Relaxed structures from a DFT study of Al(CH3) adsorbed on Al-terminated θ-CuAl2(001)

They can include metastable forms and reference structures, such as a clean host or a free molecule. Learned potentials proposed many of the starting structures, and made any amorphous part.

A slab (Al65CCu24H3), relaxed in rev-vdW-DF2 with the first 48 atoms held:
93
Lattice="12.0884 0 0 0 12.0884 0 0 0 25" pbc="T T F"
Al 3.979 0.957 6
Al 10.023 0.957 6
Al 0.957 2.065 6
Al 7.001 2.065 6
Al 5.088 3.979 6
Al 11.132 3.979 6
Al 2.065 5.088 6
Al 8.11 5.088 6
Al 3.979 7.001 6
Al 10.023 7.001 6
Al 0.957 8.11 6
Al 7.001 8.11 6
Al 5.088 10.023 6
Al 11.132 10.023 6
Al 2.065 11.132 6
Al 8.11 11.132 6
Cu 0 0 7.218
Cu 6.044 0 7.218
Cu 3.022 3.022 7.218
Cu 9.066 3.022 7.218
Cu 0 6.044 7.218
Cu 6.044 6.044 7.218
Cu 3.022 9.066 7.218
Cu 9.066 9.066 7.218
Al 2.065 0.957 8.435
Al 8.11 0.957 8.435
Al 5.088 2.065 8.435
Al 11.132 2.065 8.435
Al 0.957 3.979 8.435
Al 7.001 3.979 8.435
Al 3.979 5.088 8.435
Al 10.023 5.088 8.435
Al 2.065 7.001 8.435
Al 8.11 7.001 8.435
Al 5.088 8.11 8.435
Al 11.132 8.11 8.435
Al 0.957 10.023 8.435
Al 7.001 10.023 8.435
Al 3.979 11.132 8.435
Al 10.023 11.132 8.435
Cu 0 0 9.653
Cu 6.044 0 9.653
Cu 3.022 3.022 9.653
Cu 9.066 3.022 9.653
Cu 0 6.044 9.653
Cu 6.044 6.044 9.653
Cu 3.022 9.066 9.653
Cu 9.066 9.066 9.653
Al 3.965 0.947 10.807
Al 10.02 0.937 10.821
Al 0.943 2.085 10.802
Al 6.987 2.076 10.834
Al 5.101 3.975 10.813
Al 11.128 3.991 10.849
Al 2.081 5.103 10.802
Al 3.97 6.991 10.825
Al 10.006 6.982 10.806
Al 0.944 8.122 10.825
Al 6.989 8.122 10.807
Al 5.097 10.014 10.823
Al 11.142 10.011 10.807
Al 2.073 11.144 10.823
Al 8.116 11.138 10.807
Al 8.11 5.077 10.868
Cu 6.034 0.005 12.123
Cu 12.087 0.002 12.124
Cu 3.02 3.025 12.101
Cu 9.065 2.989 12.102
Cu 0.008 6.056 12.122
Cu 6.044 6.057 12.127
Cu 3.016 9.068 12.134
Cu 9.059 9.063 12.102
Al 8.135 0.84 13.125
Al 2.08 0.953 13.106
Al 5.094 2.096 13.086
Al 11.247 2.109 13.124
Al 0.982 4.001 13.115
Al 3.972 5.088 13.118
Al 2.122 6.949 13.097
Al 8.138 6.988 13.085
Al 11.124 8.123 13.115
Al 5.13 8.165 13.103
Al 0.896 9.976 13.096
Al 6.99 10.014 13.112
Al 10.026 11.11 13.115
Al 3.929 11.18 13.101
Al 6.907 4.018 13.233
Al 10.071 5.18 13.237
Al 9.049 3.126 14.588
C 9.122 2.563 16.487
H 9.797 1.705 16.616
H 8.12 2.278 16.838
H 9.488 3.394 17.108

A slab (Al65CCu24H3), relaxed in rev-vdW-DF2 with the first 48 atoms held:
93
Lattice="12.0884 0 0 0 12.0884 0 0 0 25" pbc="T T F"
Al 3.979 0.957 6
Al 10.023 0.957 6
Al 0.957 2.065 6
Al 7.001 2.065 6
Al 5.088 3.979 6
Al 11.132 3.979 6
Al 2.065 5.088 6
Al 8.11 5.088 6
Al 3.979 7.001 6
Al 10.023 7.001 6
Al 0.957 8.11 6
Al 7.001 8.11 6
Al 5.088 10.023 6
Al 11.132 10.023 6
Al 2.065 11.132 6
Al 8.11 11.132 6
Cu 0 0 7.218
Cu 6.044 0 7.218
Cu 3.022 3.022 7.218
Cu 9.066 3.022 7.218
Cu 0 6.044 7.218
Cu 6.044 6.044 7.218
Cu 3.022 9.066 7.218
Cu 9.066 9.066 7.218
Al 2.065 0.957 8.435
Al 8.11 0.957 8.435
Al 5.088 2.065 8.435
Al 11.132 2.065 8.435
Al 0.957 3.979 8.435
Al 7.001 3.979 8.435
Al 3.979 5.088 8.435
Al 10.023 5.088 8.435
Al 2.065 7.001 8.435
Al 8.11 7.001 8.435
Al 5.088 8.11 8.435
Al 11.132 8.11 8.435
Al 0.957 10.023 8.435
Al 7.001 10.023 8.435
Al 3.979 11.132 8.435
Al 10.023 11.132 8.435
Cu 0 0 9.653
Cu 6.044 0 9.653
Cu 3.022 3.022 9.653
Cu 9.066 3.022 9.653
Cu 0 6.044 9.653
Cu 6.044 6.044 9.653
Cu 3.022 9.066 9.653
Cu 9.066 9.066 9.653
Al 3.952 0.926 10.806
Al 10.025 0.928 10.811
Al 0.938 2.073 10.801
Al 7.008 2.058 10.848
Al 5.107 3.959 10.817
Al 11.138 3.965 10.808
Al 2.068 5.101 10.828
Al 8.141 5.115 10.806
Al 3.965 6.997 10.827
Al 10.054 7.033 10.843
Al 6.994 8.128 10.801
Al 5.102 10.017 10.808
Al 2.034 11.102 10.841
Al 8.138 11.129 10.811
Al 0.924 8.142 10.856
Al 11.126 10.029 10.947
Cu 6.063 0.005 12.133
Cu 3.017 3.021 12.125
Cu 9.062 3.003 12.133
Cu 0.001 6.042 12.123
Cu 6.045 6.049 12.125
Cu 3.026 9.065 12.122
Cu 9.08 9.075 12.117
Cu 12.079 12.076 12.116
Al 8.287 0.779 13.056
Al 2.078 0.948 13.106
Al 5.113 2.1 13.1
Al 11.139 2.051 13.131
Al 0.904 3.92 13.097
Al 6.966 3.953 13.1
Al 3.917 5.149 13.087
Al 9.981 5.093 13.097
Al 8.117 6.989 13.106
Al 5.147 8.163 13.097
Al 7.016 10.016 13.131
Al 3.972 11.173 13.096
Al 2.054 7.012 13.15
Al 10.904 7.839 13.403
Al 1.221 10.243 13.392
Al 10.169 10.986 13.516
Al 11.588 9.567 15.246
C 11.814 9.373 17.197
H 0.461 8.589 17.43
H 0.078 10.315 17.645
H 10.862 9.101 17.678

A slab (Al65CCu24H3), relaxed in rev-vdW-DF2 with the first 48 atoms held:
93
Lattice="12.0884 0 0 0 12.0884 0 0 0 25" pbc="T T F"
Al 3.979 0.957 6
Al 10.023 0.957 6
Al 0.957 2.065 6
Al 7.001 2.065 6
Al 5.088 3.979 6
Al 11.132 3.979 6
Al 2.065 5.088 6
Al 8.11 5.088 6
Al 3.979 7.001 6
Al 10.023 7.001 6
Al 0.957 8.11 6
Al 7.001 8.11 6
Al 5.088 10.023 6
Al 11.132 10.023 6
Al 2.065 11.132 6
Al 8.11 11.132 6
Cu 0 0 7.218
Cu 6.044 0 7.218
Cu 3.022 3.022 7.218
Cu 9.066 3.022 7.218
Cu 0 6.044 7.218
Cu 6.044 6.044 7.218
Cu 3.022 9.066 7.218
Cu 9.066 9.066 7.218
Al 2.065 0.957 8.435
Al 8.11 0.957 8.435
Al 5.088 2.065 8.435
Al 11.132 2.065 8.435
Al 0.957 3.979 8.435
Al 7.001 3.979 8.435
Al 3.979 5.088 8.435
Al 10.023 5.088 8.435
Al 2.065 7.001 8.435
Al 8.11 7.001 8.435
Al 5.088 8.11 8.435
Al 11.132 8.11 8.435
Al 0.957 10.023 8.435
Al 7.001 10.023 8.435
Al 3.979 11.132 8.435
Al 10.023 11.132 8.435
Cu 0 0 9.653
Cu 6.044 0 9.653
Cu 3.022 3.022 9.653
Cu 9.066 3.022 9.653
Cu 0 6.044 9.653
Cu 6.044 6.044 9.653
Cu 3.022 9.066 9.653
Cu 9.066 9.066 9.653
Al 3.977 0.937 10.821
Al 10.009 0.947 10.807
Al 0.942 2.076 10.833
Al 6.986 2.086 10.803
Al 11.145 3.975 10.813
Al 8.125 5.103 10.802
Al 3.963 6.982 10.806
Al 10.014 6.992 10.825
Al 0.945 8.122 10.807
Al 6.988 8.122 10.825
Al 5.098 10.011 10.806
Al 11.141 10.014 10.823
Al 2.073 11.137 10.806
Al 8.118 11.144 10.823
Al 5.082 3.992 10.851
Al 2.066 5.078 10.867
Cu 6.044 0.003 12.124
Cu 12.079 0.005 12.124
Cu 3.018 2.988 12.102
Cu 9.064 3.026 12.101
Cu 0 6.057 12.126
Cu 6.053 6.056 12.122
Cu 3.015 9.062 12.102
Cu 9.06 9.069 12.134
Al 2.098 0.835 13.119
Al 8.124 0.953 13.106
Al 5.2 2.107 13.127
Al 11.136 2.095 13.088
Al 7.024 4 13.113
Al 10.015 5.089 13.117
Al 2.096 6.986 13.084
Al 8.166 6.95 13.097
Al 5.081 8.123 13.115
Al 11.174 8.165 13.103
Al 0.946 10.013 13.111
Al 6.941 9.977 13.096
Al 3.987 11.105 13.117
Al 9.974 11.181 13.101
Al 0.861 4.016 13.229
Al 4.031 5.179 13.243
Al 3.01 3.126 14.587
C 3.034 2.555 16.485
H 3.797 1.782 16.651
H 2.053 2.15 16.774
H 3.26 3.418 17.128

A slab (Al65CCu24H3), relaxed in rev-vdW-DF2 with the first 48 atoms held:
93
Lattice="12.0884 0 0 0 12.0884 0 0 0 25" pbc="T T F"
Al 3.979 0.957 6
Al 10.023 0.957 6
Al 0.957 2.065 6
Al 7.001 2.065 6
Al 5.088 3.979 6
Al 11.132 3.979 6
Al 2.065 5.088 6
Al 8.11 5.088 6
Al 3.979 7.001 6
Al 10.023 7.001 6
Al 0.957 8.11 6
Al 7.001 8.11 6
Al 5.088 10.023 6
Al 11.132 10.023 6
Al 2.065 11.132 6
Al 8.11 11.132 6
Cu 0 0 7.218
Cu 6.044 0 7.218
Cu 3.022 3.022 7.218
Cu 9.066 3.022 7.218
Cu 0 6.044 7.218
Cu 6.044 6.044 7.218
Cu 3.022 9.066 7.218
Cu 9.066 9.066 7.218
Al 2.065 0.957 8.435
Al 8.11 0.957 8.435
Al 5.088 2.065 8.435
Al 11.132 2.065 8.435
Al 0.957 3.979 8.435
Al 7.001 3.979 8.435
Al 3.979 5.088 8.435
Al 10.023 5.088 8.435
Al 2.065 7.001 8.435
Al 8.11 7.001 8.435
Al 5.088 8.11 8.435
Al 11.132 8.11 8.435
Al 0.957 10.023 8.435
Al 7.001 10.023 8.435
Al 3.979 11.132 8.435
Al 10.023 11.132 8.435
Cu 0 0 9.653
Cu 6.044 0 9.653
Cu 3.022 3.022 9.653
Cu 9.066 3.022 9.653
Cu 0 6.044 9.653
Cu 6.044 6.044 9.653
Cu 3.022 9.066 9.653
Cu 9.066 9.066 9.653
Al 6.995 2.045 10.716
Al 5.068 3.973 10.716
Al 10.011 0.967 10.813
Al 0.924 2.093 10.786
Al 11.12 3.967 10.786
Al 2.088 5.105 10.815
Al 8.134 5.112 10.819
Al 3.989 6.989 10.813
Al 10.024 7.003 10.814
Al 0.958 8.141 10.813
Al 6.989 8.098 10.786
Al 5.115 9.99 10.786
Al 11.163 10.024 10.813
Al 2.098 11.164 10.789
Al 8.127 11.154 10.815
Al 3.996 0.974 10.851
Cu 0.007 0.024 12.113
Cu 2.995 3.026 12.132
Cu 0.061 6.091 12.101
Cu 3.046 9.073 12.113
Cu 9.113 9.127 12.101
Cu 6.048 12.061 12.132
Cu 8.922 3.108 12.257
Cu 6.13 5.9 12.258
Al 6.342 3.319 12.939
Al 2.015 0.939 13.098
Al 8.196 0.858 13.069
Al 11.084 2.093 13.123
Al 0.879 3.945 13.082
Al 10.2 5.142 13.082
Al 3.88 5.174 13.069
Al 2.083 7.056 13.149
Al 8.164 7.179 13.083
Al 5.115 8.062 13.123
Al 11.201 8.179 13.103
Al 6.967 9.945 13.082
Al 0.967 10.033 13.113
Al 3.961 11.082 13.098
Al 10.078 11.149 13.149
Al 4.571 1.549 13.566
Al 7.903 4.881 14.258
C 7.656 4.626 16.206
H 7.868 3.583 16.485
H 6.618 4.852 16.494
H 8.328 5.284 16.778

A slab (Al65CCu24H3), relaxed in rev-vdW-DF2 with the first 48 atoms held:
93
Lattice="12.0884 0 0 0 12.0884 0 0 0 25" pbc="T T F"
Al 3.979 0.957 6
Al 10.023 0.957 6
Al 0.957 2.065 6
Al 7.001 2.065 6
Al 5.088 3.979 6
Al 11.132 3.979 6
Al 2.065 5.088 6
Al 8.11 5.088 6
Al 3.979 7.001 6
Al 10.023 7.001 6
Al 0.957 8.11 6
Al 7.001 8.11 6
Al 5.088 10.023 6
Al 11.132 10.023 6
Al 2.065 11.132 6
Al 8.11 11.132 6
Cu 0 0 7.218
Cu 6.044 0 7.218
Cu 3.022 3.022 7.218
Cu 9.066 3.022 7.218
Cu 0 6.044 7.218
Cu 6.044 6.044 7.218
Cu 3.022 9.066 7.218
Cu 9.066 9.066 7.218
Al 2.065 0.957 8.435
Al 8.11 0.957 8.435
Al 5.088 2.065 8.435
Al 11.132 2.065 8.435
Al 0.957 3.979 8.435
Al 7.001 3.979 8.435
Al 3.979 5.088 8.435
Al 10.023 5.088 8.435
Al 2.065 7.001 8.435
Al 8.11 7.001 8.435
Al 5.088 8.11 8.435
Al 11.132 8.11 8.435
Al 0.957 10.023 8.435
Al 7.001 10.023 8.435
Al 3.979 11.132 8.435
Al 10.023 11.132 8.435
Cu 0 0 9.653
Cu 6.044 0 9.653
Cu 3.022 3.022 9.653
Cu 9.066 3.022 9.653
Cu 0 6.044 9.653
Cu 6.044 6.044 9.653
Cu 3.022 9.066 9.653
Cu 9.066 9.066 9.653
Al 0.951 8.09 10.716
Al 11.112 10.018 10.716
Al 10.033 0.944 10.813
Al 3.98 0.958 10.813
Al 0.945 2.055 10.785
Al 7.002 2.097 10.813
Al 11.159 3.946 10.786
Al 5.119 3.98 10.813
Al 2.083 5.11 10.815
Al 8.142 5.12 10.789
Al 3.966 7.011 10.813
Al 6.968 8.137 10.786
Al 5.076 10.011 10.786
Al 8.132 11.149 10.815
Al 2.09 11.157 10.818
Al 10.041 7.018 10.851
Cu 6.105 0.046 12.101
Cu 9.09 3.029 12.112
Cu 3.069 3.084 12.101
Cu 0.004 6.017 12.132
Cu 6.052 6.068 12.113
Cu 9.04 9.07 12.132
Cu 2.879 9.153 12.257
Cu 0.086 11.944 12.258
Al 0.297 9.364 12.939
Al 8.127 1.011 13.148
Al 2.12 1.134 13.08
Al 11.158 2.017 13.123
Al 5.156 2.134 13.103
Al 0.922 3.9 13.082
Al 7.01 3.988 13.112
Al 10.006 5.037 13.098
Al 4.033 5.106 13.148
Al 2.151 6.903 13.069
Al 8.06 6.983 13.098
Al 5.04 8.137 13.123
Al 6.923 9.989 13.082
Al 4.154 11.189 13.081
Al 9.924 11.218 13.07
Al 10.616 7.592 13.566
Al 1.856 10.927 14.258
C 1.607 10.686 16.208
H 1.788 9.639 16.493
H 0.576 10.945 16.494
H 2.299 11.328 16.775
